Relaxed structures from a DFT study of an O vacancy near the interface of orthorhombic Hf0.5Zr0.5O2(100) on amorphous SiO2

They can include metastable forms and reference structures, such as a clean host or a free molecule. Learned potentials proposed many of the starting structures, and made any amorphous part.

A periodic cell (Hf25O173Si37Zr25, charge +2), relaxed in HSE06:
260
Lattice="11.3069 0 0 0.0483 11.343 0 0 0 25.8547" pbc="T T T"
O 11.175 10.233 0.045
O 2.87 5.969 0.107
O 6.715 1.054 0.23
O 4.951 7.636 0.241
O 7.261 8.828 0.248
O 9.289 1.881 0.303
O 0.338 6.751 0.279
O 4.867 4.09 0.411
O 2.431 10.884 0.356
Zr 2.403 1.799 0.929
Zr 9.108 4.1 0.944
Hf 1.093 4.947 0.908
Hf 3.54 9.25 1.002
Zr 11.269 8.559 1.165
Zr 4.629 5.811 1.254
Zr 6.809 10.653 1.279
Hf 10.449 0.579 1.424
Hf 5.896 2.758 1.382
Hf 8.21 7.37 1.371
O 4.22 1.596 1.791
O 10.904 3.708 1.845
O 1.842 8.426 1.846
O 8.773 10.731 1.755
O 6.572 6.179 1.858
O 7.678 3.309 2.448
O 2.007 3.379 2.441
O 5.295 10.071 2.401
O 0.907 1.078 2.458
O 9.878 7.917 2.537
O 3.171 5.568 2.602
O 8.871 5.598 2.589
O 4.122 7.916 2.695
O 11.021 10.207 2.682
O 6.447 1.01 2.785
O 0.683 6.161 2.918
O 5.282 4.043 3.005
O 7.465 8.682 2.952
O 2.986 10.743 3.023
O 9.786 1.615 3.107
Zr 4.553 0.48 3.594
Zr 0.24 2.837 3.591
Zr 7.054 5.103 3.627
Zr 2.367 7.306 3.566
Zr 9.244 9.693 3.684
Hf 7.943 1.803 4.016
Hf 3.415 4.066 3.964
Hf 10.285 6.303 3.995
Hf 5.632 8.583 3.957
Hf 1.239 10.882 3.969
O 3.519 1.992 4.471
O 10.347 4.258 4.515
O 5.843 6.523 4.476
O 1.27 8.802 4.492
O 8.113 11.098 4.527
O 0.521 1.285 5.044
O 9.581 8.102 5.044
O 5.067 10.34 5.022
O 7.305 3.566 5.06
O 2.773 5.81 5.072
O 1.681 3.554 5.21
O 8.469 5.841 5.242
O 10.716 10.389 5.268
O 6.248 1.292 5.41
O 4.027 8.063 5.381
O 9.193 2.048 5.748
O 4.703 4.263 5.699
O 0.199 6.555 5.689
O 6.996 8.837 5.662
O 2.492 11.101 5.713
Zr 2.326 1.809 6.248
Zr 4.613 6.275 6.232
Zr 0.062 8.656 6.228
Zr 9.12 4.09 6.269
Zr 6.879 10.858 6.271
Hf 10.381 0.653 6.595
Hf 1.375 5.146 6.582
Hf 8.146 7.462 6.583
Hf 3.659 9.69 6.623
Hf 5.902 2.888 6.661
O 10.961 4.019 7.148
O 1.907 8.568 7.093
O 4.137 1.831 7.185
O 6.419 6.347 7.163
O 8.685 10.891 7.181
O 0.834 1.201 7.633
O 9.902 8.011 7.642
O 5.406 10.286 7.639
O 7.649 3.499 7.71
O 3.138 5.723 7.656
O 2.031 3.451 7.899
O 8.795 5.755 7.872
O 11.046 10.278 7.854
O 6.464 1.286 8.099
O 4.177 8.145 8.146
O 0.74 6.298 8.307
O 3.04 10.916 8.339
O 9.795 1.816 8.403
O 5.29 4.101 8.416
O 7.528 8.634 8.364
Zr 2.357 7.477 8.795
Zr 4.66 0.674 8.909
Zr 0.2 2.954 8.89
Zr 6.987 5.299 8.887
Zr 9.242 9.799 8.899
Hf 10.218 6.511 9.191
Hf 1.203 10.98 9.176
Hf 7.994 1.94 9.344
Hf 3.476 4.133 9.263
Hf 5.743 8.795 9.355
O 1.264 8.899 9.662
O 10.413 4.476 9.817
O 5.735 6.691 9.801
O 8.23 11.285 9.878
O 3.636 2.103 10.002
O 0.627 1.379 10.216
O 5.302 10.61 10.221
O 7.425 3.782 10.34
O 2.863 5.952 10.263
O 9.671 8.217 10.256
O 8.455 6.059 10.446
O 10.729 10.525 10.439
O 1.648 3.689 10.464
O 6.418 1.542 10.915
O 7.137 8.988 11.035
O 2.315 11.069 11.016
O 9.326 2.308 11.089
O 4.716 4.379 11.14
O 0.181 6.629 11.06
O 4.29 8.438 11.148
Zr 9.174 4.342 11.444
Zr 4.546 6.497 11.475
Zr 0.161 8.791 11.454
Zr 2.249 1.775 11.556
Hf 1.377 5.214 11.726
Zr 6.927 10.943 11.65
Hf 10.239 0.621 11.812
Hf 8.288 7.578 11.933
Hf 6.118 3.205 11.962
O 6.389 6.289 12.329
O 1.859 8.645 12.276
Hf 3.343 9.928 12.366
O 8.516 0.068 12.572
O 10.971 4.199 12.581
O 0.473 1.807 12.76
O 2.627 3.452 12.863
O 2.752 6.196 12.873
O 9.925 8.33 12.893
O 8.923 5.841 13.006
O 11.037 10.477 13.047
O 3.254 0.708 13.058
O 5.425 10.828 13.107
O 7.758 3.738 13.174
O 5.344 2.174 13.416
Si 0.042 3.072 13.714
O 7.291 8.152 13.682
Si 4.684 0.772 13.869
Si 6.316 6.93 13.863
O 4.719 7.165 14.017
Si 10.422 9.372 14.078
Si 8.164 4.991 14.185
O 2.97 9.697 14.326
Si 3.296 6.447 14.408
Si 2.599 3.68 14.487
O 1.013 3.971 14.646
O 10.318 2.338 14.698
O 6.831 5.717 14.79
O 0.407 8.717 14.77
O 3.474 4.953 14.971
O 9.259 9.626 15.158
Si 1.944 8.915 15.273
O 2.875 2.422 15.417
O 2.474 7.365 15.398
O 4.697 0.713 15.495
O 9.133 4.86 15.451
O 0.177 0.241 15.941
Si 10.709 1.647 16.137
Si 4.063 1.923 16.395
O 9.532 7.343 16.399
O 5.037 3.21 16.553
Si 9.219 8.924 16.644
O 1.77 9.611 16.727
O 9.294 1.344 16.818
Si 9.52 5.775 16.768
O 0.298 2.646 17.047
Si 0.496 10.514 17.158
O 10.91 5.147 17.274
O 7.451 3.087 17.404
O 7.786 9.103 17.416
O 10.46 9.62 17.422
Si 5.984 3.607 17.799
O 3.551 1.512 17.876
Si 8.599 2.159 18.022
O 8.541 5.541 17.997
Si 11.086 3.762 18.111
O 6.029 5.183 18.185
O 0.752 0.047 18.481
O 9.723 3.105 18.716
Si 7.067 8.867 18.887
O 7.946 1.059 18.978
Si 7.322 5.791 18.996
O 5.477 2.758 19.068
O 5.447 8.948 19.14
O 0.767 4.122 19.324
O 7.375 7.353 19.315
Si 4.173 1.855 19.353
O 1.214 6.778 19.619
O 0.644 9.332 19.935
O 7.725 9.93 19.896
Si 0.302 10.893 19.944
O 10.04 11.107 20.03
O 4.611 0.493 20.072
Si 8.475 11.336 20.085
Si 1.167 5.316 20.328
O 3.254 2.632 20.445
O 7.469 5.001 20.39
O 3.085 8.53 20.37
Si 1.524 8.122 20.481
Si 4.678 8.69 20.571
O 2.647 5.084 20.908
O 0.93 0.365 21.142
O 5.08 4.314 21.252
O 5.246 7.384 21.346
O 8.094 0.656 21.49
Si 3.56 3.889 21.451
Si 4.637 0.105 21.65
O 0.186 5.41 21.625
O 5.005 9.878 21.625
Si 6.605 4.544 21.678
O 0.97 7.875 21.989
O 7.245 3.157 22.184
O 3.229 0.357 22.35
Si 7.223 1.572 22.449
Si 1.661 0.592 22.546
O 5.716 0.999 22.457
O 6.546 5.699 22.824
Si 0.427 6.551 22.762
Si 5.51 6.951 22.881
O 3.327 3.657 23.043
O 1.373 2.069 23.147
O 4.129 6.621 23.647
O 10.391 6.689 23.649
O 1.203 10.87 23.672
O 1.618 6.212 23.789
O 6.195 8.156 23.752
O 8 1.372 23.853
Si 2.474 2.803 24.116
Si 2.836 6.903 24.607
O 3.282 1.701 24.965
O 2.692 8.43 25.126
Si 10.185 6.403 25.242
Si 5.886 8.648 25.236
Si 7.894 1.892 25.332
Si 1.118 11.063 25.251
O 1.84 3.533 25.484
O 10.671 4.761 25.524
O 5.216 10.073 25.626
O 7.412 3.392 25.691
O 0.572 1.183 25.787
O 8.639 5.864 25.822
O 9.677 7.945 25.836

A periodic cell (Hf25O173Si37Zr25, charge +1, net moment 1 μB), relaxed in HSE06:
260
Lattice="11.3069 0 0 0.0483 11.343 0 0 0 25.8547" pbc="T T T"
O 9.699 7.974 0.023
O 11.212 10.248 0.058
O 6.758 1.059 0.182
O 2.887 5.991 0.16
O 4.965 7.641 0.231
O 9.324 1.885 0.296
O 0.354 6.77 0.323
O 7.278 8.833 0.257
O 4.904 4.12 0.427
O 2.464 10.913 0.374
Hf 1.103 4.963 0.949
Zr 2.43 1.822 0.951
Zr 9.13 4.115 0.959
Hf 3.57 9.28 1.043
Zr 11.307 8.583 1.199
Zr 4.658 5.838 1.29
Zr 6.848 10.679 1.274
Hf 10.476 0.593 1.437
Hf 5.93 2.772 1.375
Hf 8.24 7.386 1.404
O 4.258 1.601 1.787
O 8.804 10.735 1.757
O 10.926 3.706 1.855
O 6.599 6.194 1.881
O 1.872 8.451 1.895
O 7.707 3.319 2.445
O 5.34 10.083 2.405
O 0.945 1.083 2.461
O 2.036 3.397 2.458
O 8.903 5.604 2.595
O 9.923 7.921 2.565
O 3.233 5.578 2.667
O 4.172 7.913 2.658
O 11.045 10.22 2.695
O 6.494 1.015 2.755
O 0.729 6.145 2.942
O 5.315 4.021 3.027
O 7.506 8.681 2.966
O 3.032 10.739 3.032
O 9.813 1.621 3.112
Zr 4.608 0.498 3.605
Zr 0.277 2.84 3.613
Zr 2.44 7.318 3.606
Zr 7.073 5.107 3.653
Zr 9.282 9.687 3.717
Hf 7.97 1.808 4.021
Hf 3.45 4.067 4.019
Hf 10.326 6.294 4.013
Hf 5.667 8.584 3.955
Hf 1.274 10.873 3.975
O 3.536 1.982 4.473
O 10.374 4.242 4.53
O 5.85 6.528 4.485
O 1.287 8.79 4.514
O 8.133 11.1 4.539
O 0.54 1.274 5.028
O 5.094 10.338 5.024
O 7.327 3.555 5.067
O 2.782 5.81 5.127
O 9.604 8.088 5.057
O 1.711 3.542 5.249
O 8.496 5.821 5.22
O 3.974 8.075 5.265
O 10.743 10.369 5.274
O 6.229 1.291 5.357
O 4.711 4.258 5.736
O 0.213 6.528 5.723
O 7 8.82 5.665
O 2.501 11.085 5.715
O 9.208 2.026 5.757
Zr 2.338 1.787 6.274
Zr 9.139 4.079 6.284
Zr 4.591 6.339 6.273
Zr 0.112 8.623 6.261
Zr 6.884 10.876 6.277
Hf 10.403 0.626 6.591
Hf 8.158 7.428 6.575
Hf 3.672 9.671 6.598
Hf 5.882 2.87 6.664
Hf 1.392 5.135 6.655
O 6.448 6.249 7.117
O 1.95 8.558 7.146
O 4.157 1.75 7.195
O 10.977 3.988 7.177
O 8.703 10.85 7.191
O 0.853 1.145 7.592
O 9.925 7.964 7.641
O 5.424 10.229 7.639
O 7.646 3.439 7.714
O 3.171 5.663 7.708
O 8.809 5.696 7.828
O 11.073 10.225 7.827
O 4.294 7.979 7.868
O 6.539 1.157 7.995
O 2.02 3.409 7.971
O 7.551 8.567 8.32
O 9.809 1.768 8.412
O 0.792 6.28 8.352
O 3.091 10.828 8.37
O 5.269 3.962 8.477
Zr 4.746 0.625 8.944
Zr 0.203 2.894 8.942
Zr 6.968 5.245 8.872
Zr 2.528 7.437 8.884
Zr 9.266 9.737 8.87
Hf 10.243 6.424 9.167
Hf 1.244 10.841 9.151
Hf 7.99 1.907 9.305
Hf 5.726 8.697 9.26
Hf 3.437 4.042 9.355
O 5.701 6.581 9.7
O 1.267 8.797 9.678
O 10.337 4.365 9.818
O 3.578 1.988 9.988
O 8.379 11.285 9.984
O 0.663 1.234 10.098
O 9.64 8.161 10.23
O 5.21 10.457 10.218
O 2.778 5.828 10.297
O 7.333 3.701 10.372
O 8.427 5.984 10.383
O 10.762 10.384 10.367
O 3.925 8.205 10.546
O 6.265 1.409 10.632
O 1.635 3.561 10.665
O 7.073 8.988 10.912
O 0.036 6.557 11.012
O 9.167 2.246 11.142
O 4.642 4.252 11.237
O 2.365 10.926 11.165
Zr 2.188 1.619 11.515
Zr 9.083 4.314 11.479
Zr 4.47 6.435 11.477
Zr 0.145 8.672 11.451
Hf 9.985 0.429 11.651
Zr 6.767 10.909 11.681
Hf 8.274 7.581 11.816
Hf 6.056 3.025 11.893
Hf 1.265 5.299 11.898
O 6.402 6.476 12.144
O 1.846 8.249 12.278
Hf 3.373 9.509 12.309
O 10.85 4.044 12.53
O 0.269 1.525 12.581
O 8.438 11.205 12.606
O 3.065 5.816 12.928
O 9.903 8.218 12.882
O 10.948 10.367 12.934
O 3.52 1.379 13.014
O 8.793 5.859 12.974
O 5.108 10.611 13.032
O 6.069 1.52 13.235
O 7.408 3.907 13.169
O 4.643 7.85 13.162
Si 0.204 2.885 13.427
O 1.792 3.366 13.377
O 7.299 8.412 13.478
Si 6.135 7.35 13.55
Si 4.783 0.707 13.788
O 0.8 5.971 13.758
Si 10.337 9.318 14.025
Si 7.8 5.22 14.112
O 2.702 9.942 14.141
Si 2.259 6.197 14.366
Si 2.974 3.542 14.575
O 6.496 6.125 14.586
O 10.892 2.644 14.846
O 0.324 8.771 14.799
O 9.206 9.623 15.135
O 2.569 7.533 15.184
Si 1.886 9.01 15.166
O 2.722 4.954 15.315
O 4.682 0.753 15.414
O 8.655 5.007 15.455
O 2.69 2.352 15.635
O 0.269 0.298 15.986
Si 10.941 1.757 16.201
Si 4.011 1.843 16.434
O 9.482 7.367 16.421
O 9.398 1.558 16.616
O 4.933 3.193 16.556
Si 9.2 8.954 16.631
Si 9.356 5.786 16.709
O 1.792 9.622 16.676
O 10.744 5.028 17.044
Si 0.525 10.51 17.153
O 0.427 2.638 17.296
O 7.392 3.069 17.3
O 7.778 9.157 17.431
O 10.454 9.66 17.395
Si 5.952 3.612 17.752
O 3.652 1.363 17.933
Si 8.596 2.18 17.869
Si 10.995 3.824 18.115
O 6.024 5.187 18.135
O 8.553 5.585 18.073
O 0.847 11.332 18.508
O 7.999 0.968 18.733
O 9.633 3.127 18.685
Si 7.058 8.923 18.9
Si 7.275 5.82 18.995
O 5.494 2.788 19.056
O 5.446 9.071 19.19
O 0.583 4.328 19.331
O 7.28 7.387 19.299
Si 4.232 1.845 19.389
O 1.236 6.889 19.684
O 7.781 9.954 19.908
Si 8.421 0.063 19.998
Si 0.292 10.943 19.978
O 0.535 9.367 20.069
O 10.047 11.258 20.061
O 4.746 0.556 20.181
O 3.257 2.636 20.422
O 7.409 5.045 20.397
Si 1.114 5.423 20.362
O 3.063 8.698 20.397
Si 1.524 8.221 20.563
Si 4.665 8.785 20.608
O 2.586 5.071 20.89
O 0.961 0.414 21.155
O 5.032 4.359 21.235
O 7.982 0.843 21.314
Si 3.521 3.899 21.437
O 5.182 7.441 21.353
Si 6.548 4.599 21.686
O 0.164 5.514 21.673
O 5.019 9.921 21.71
Si 4.682 0.153 21.751
O 1.054 7.933 22.09
O 7.181 3.232 22.241
O 3.247 0.429 22.375
Si 7.226 1.643 22.454
Si 1.673 0.633 22.57
O 5.749 1.011 22.606
O 6.498 5.758 22.821
Si 0.449 6.616 22.832
Si 5.471 7.011 22.889
O 3.31 3.674 23.033
O 1.361 2.103 23.175
O 4.102 6.67 23.663
O 10.405 6.761 23.699
O 6.186 8.201 23.75
O 1.233 10.895 23.686
O 8.098 1.421 23.803
O 1.619 6.216 23.857
Si 2.475 2.833 24.137
Si 2.837 6.93 24.665
O 3.296 1.73 24.97
O 2.679 8.456 25.174
Si 7.944 1.905 25.304
Si 10.203 6.434 25.284
Si 5.901 8.664 25.25
Si 1.152 11.082 25.269
O 1.86 3.561 25.506
O 10.693 4.789 25.543
O 5.232 10.088 25.64
O 7.452 3.401 25.676
O 0.601 1.202 25.798
O 8.657 5.887 25.839

A periodic cell (Hf25O173Si37Zr25), relaxed in HSE06:
260
Lattice="11.3069 0 0 0.0483 11.343 0 0 0 25.8547" pbc="T T T"
O 9.709 7.942 0.003
O 2.891 5.966 0.122
O 11.21 10.224 0.069
O 6.755 1.038 0.245
O 4.977 7.619 0.2
O 7.291 8.818 0.222
O 9.321 1.879 0.299
O 0.376 6.759 0.287
O 4.886 4.088 0.445
O 2.467 10.891 0.356
Zr 2.421 1.815 0.951
Zr 9.136 4.101 0.981
Hf 1.115 4.964 0.981
Hf 3.571 9.251 1.01
Zr 11.309 8.553 1.199
Zr 4.658 5.824 1.28
Zr 6.854 10.633 1.299
Hf 5.921 2.756 1.417
Hf 8.238 7.364 1.384
Hf 10.472 0.586 1.454
O 4.244 1.58 1.786
O 8.811 10.737 1.758
O 10.937 3.691 1.866
O 6.606 6.173 1.865
O 1.881 8.431 1.869
O 5.31 10.062 2.386
O 0.95 1.067 2.469
O 7.715 3.295 2.469
O 2.044 3.375 2.463
O 3.215 5.56 2.639
O 8.91 5.59 2.586
O 4.179 7.881 2.621
O 9.911 7.904 2.55
O 11.046 10.205 2.701
O 6.469 0.997 2.812
O 0.729 6.149 2.914
O 7.495 8.714 2.903
O 5.322 4.021 3.031
O 3.014 10.719 3.028
O 9.819 1.608 3.121
Zr 4.569 0.468 3.606
Zr 0.285 2.826 3.632
Zr 2.455 7.32 3.605
Zr 7.093 5.086 3.662
Zr 9.294 9.672 3.718
Hf 5.669 8.574 3.931
Hf 3.467 4.065 4.026
Hf 10.342 6.282 4.018
Hf 1.264 10.87 3.997
Hf 7.974 1.788 4.061
O 3.579 1.986 4.491
O 10.4 4.241 4.526
O 5.864 6.523 4.456
O 1.293 8.787 4.497
O 8.163 11.079 4.543
O 9.627 8.079 5.042
O 5.119 10.33 5.011
O 0.558 1.273 5.056
O 7.337 3.545 5.073
O 2.812 5.81 5.11
O 1.73 3.541 5.234
O 8.522 5.803 5.204
O 3.98 8.079 5.219
O 10.761 10.368 5.301
O 6.319 1.259 5.469
O 7.033 8.801 5.595
O 4.73 4.248 5.738
O 0.249 6.532 5.699
O 2.534 11.1 5.7
O 9.251 2.027 5.755
Zr 2.365 1.802 6.295
Zr 9.155 4.065 6.303
Zr 4.637 6.341 6.259
Zr 0.129 8.627 6.282
Zr 6.932 10.809 6.291
Hf 10.422 0.634 6.649
Hf 1.43 5.141 6.647
Hf 8.198 7.416 6.565
Hf 3.699 9.685 6.58
Hf 5.899 2.86 6.719
O 6.495 6.238 7.078
O 1.983 8.578 7.119
O 4.165 1.748 7.232
O 11.008 4.014 7.175
O 8.716 10.901 7.226
O 0.891 1.151 7.64
O 9.963 7.951 7.621
O 5.44 10.258 7.64
O 7.678 3.436 7.705
O 3.214 5.68 7.698
O 8.85 5.701 7.826
O 4.36 7.983 7.778
O 2.071 3.415 7.92
O 11.065 10.238 7.879
O 6.492 1.226 8.179
O 7.579 8.621 8.188
O 0.849 6.289 8.323
O 9.829 1.807 8.421
O 3.109 10.821 8.368
O 5.306 4.008 8.457
Zr 0.248 2.914 8.938
Zr 7.017 5.252 8.877
Zr 2.592 7.477 8.855
Zr 9.256 9.74 8.922
Zr 4.715 0.616 9.023
Hf 10.327 6.41 9.159
Hf 5.761 8.731 9.208
Hf 1.267 10.864 9.218
Hf 3.48 4.096 9.34
Hf 8.023 1.912 9.399
O 5.805 6.653 9.654
O 1.293 8.794 9.655
O 10.387 4.387 9.829
O 8.458 11.314 10.011
O 3.684 2.061 10.086
O 0.625 1.276 10.182
O 9.758 8.134 10.185
O 7.415 3.735 10.348
O 2.816 5.873 10.288
O 5.311 10.468 10.272
O 8.498 5.997 10.382
O 3.966 8.234 10.371
O 10.802 10.377 10.45
O 1.63 3.6 10.515
O 7.322 9.019 10.667
O 6.42 1.418 10.937
O 0.165 6.552 11.024
O 4.74 4.444 11.122
O 2.347 10.973 11.066
O 9.263 2.294 11.175
Zr 4.485 6.591 11.431
Zr 9.169 4.325 11.499
Zr 0.268 8.668 11.462
Zr 2.174 1.709 11.581
Hf 10.142 0.506 11.725
Hf 8.39 7.61 11.717
Zr 6.951 10.77 11.738
Hf 6.029 3.162 11.898
Hf 1.394 5.226 11.886
O 6.439 6.695 12.096
O 1.972 8.498 12.322
O 10.893 4.043 12.618
Hf 3.375 9.871 12.558
O 8.487 0.024 12.655
O 0.358 1.63 12.701
O 9.953 8.298 12.844
O 2.485 3.375 12.93
O 3.153 6.012 12.925
O 8.845 5.962 12.97
O 11.039 10.437 13.031
O 3.225 0.697 13.095
O 4.697 8.154 13.074
O 7.358 4.082 13.156
O 7.309 8.78 13.197
O 5.412 10.883 13.161
O 5.283 2.23 13.432
Si 6.194 7.664 13.428
Si 0.045 2.902 13.71
O 0.869 5.962 13.703
Si 4.654 0.833 13.881
Si 10.385 9.35 14.038
Si 7.777 5.402 14.068
Si 2.312 6.172 14.361
O 2.769 9.886 14.426
Si 2.088 3.434 14.545
O 6.617 6.508 14.524
O 10.22 2.315 14.711
O 0.327 8.711 14.828
O 9.208 9.62 15.122
O 2.632 4.818 15.203
O 2.548 7.439 15.315
Si 1.864 8.918 15.315
O 8.535 5.069 15.448
O 4.662 0.784 15.514
O 2.636 2.276 15.514
O 0.099 0.223 15.979
Si 10.611 1.62 16.131
Si 3.929 1.939 16.405
O 9.4 7.389 16.423
O 4.839 3.286 16.552
Si 9.125 8.973 16.622
Si 9.27 5.814 16.695
O 9.193 1.321 16.825
O 1.665 9.55 16.808
O 0.194 2.638 17.042
O 10.668 5.059 16.987
Si 0.412 10.498 17.19
O 7.307 3.082 17.337
O 7.68 9.175 17.387
O 10.344 9.651 17.453
Si 5.86 3.659 17.743
O 3.521 1.484 17.914
Si 8.463 2.176 17.977
Si 10.914 3.81 18.002
O 5.964 5.237 18.116
O 8.507 5.585 18.078
O 0.69 0.036 18.511
O 9.58 3.141 18.659
Si 6.976 8.925 18.859
O 7.814 1.106 18.975
Si 7.221 5.835 18.982
O 5.385 2.86 19.059
O 5.361 9.04 19.145
O 0.568 4.289 19.199
O 7.245 7.402 19.282
Si 4.138 1.891 19.366
O 1.137 6.869 19.62
O 7.673 9.957 19.878
O 0.504 9.38 20.043
Si 0.203 10.948 19.976
O 9.948 11.22 20.026
Si 8.324 0.046 20.073
O 4.665 0.58 20.125
Si 1.057 5.384 20.271
O 3.176 2.636 20.447
O 7.342 5.038 20.372
O 3.004 8.624 20.372
Si 1.451 8.189 20.515
Si 4.603 8.759 20.576
O 2.538 5.076 20.814
O 0.827 0.423 21.178
O 4.967 4.362 21.262
O 5.166 7.44 21.332
Si 3.449 3.914 21.433
O 7.965 0.678 21.486
O 0.131 5.453 21.61
O 4.94 9.928 21.649
Si 4.597 0.16 21.692
Si 6.5 4.573 21.666
O 0.965 7.888 22.032
O 7.139 3.184 22.167
O 3.158 0.415 22.313
Si 7.152 1.607 22.482
Si 1.595 0.629 22.568
O 5.651 1.018 22.568
O 6.486 5.737 22.797
Si 0.419 6.553 22.782
Si 5.462 6.997 22.864
O 3.212 3.702 23.024
O 1.3 2.095 23.185
O 4.095 6.647 23.631
O 10.389 6.681 23.673
O 6.178 8.192 23.718
O 1.194 10.882 23.689
O 7.998 1.441 23.847
O 1.615 6.197 23.795
Si 2.422 2.827 24.139
Si 2.824 6.901 24.629
O 3.263 1.722 24.944
O 2.683 8.43 25.136
Si 5.908 8.651 25.226
Si 10.21 6.401 25.274
Si 1.142 11.063 25.276
Si 7.916 1.9 25.354
O 1.837 3.547 25.521
O 10.7 4.77 25.567
O 5.239 10.071 25.623
O 7.429 3.394 25.724
O 0.594 1.183 25.807
O 8.659 5.86 25.827
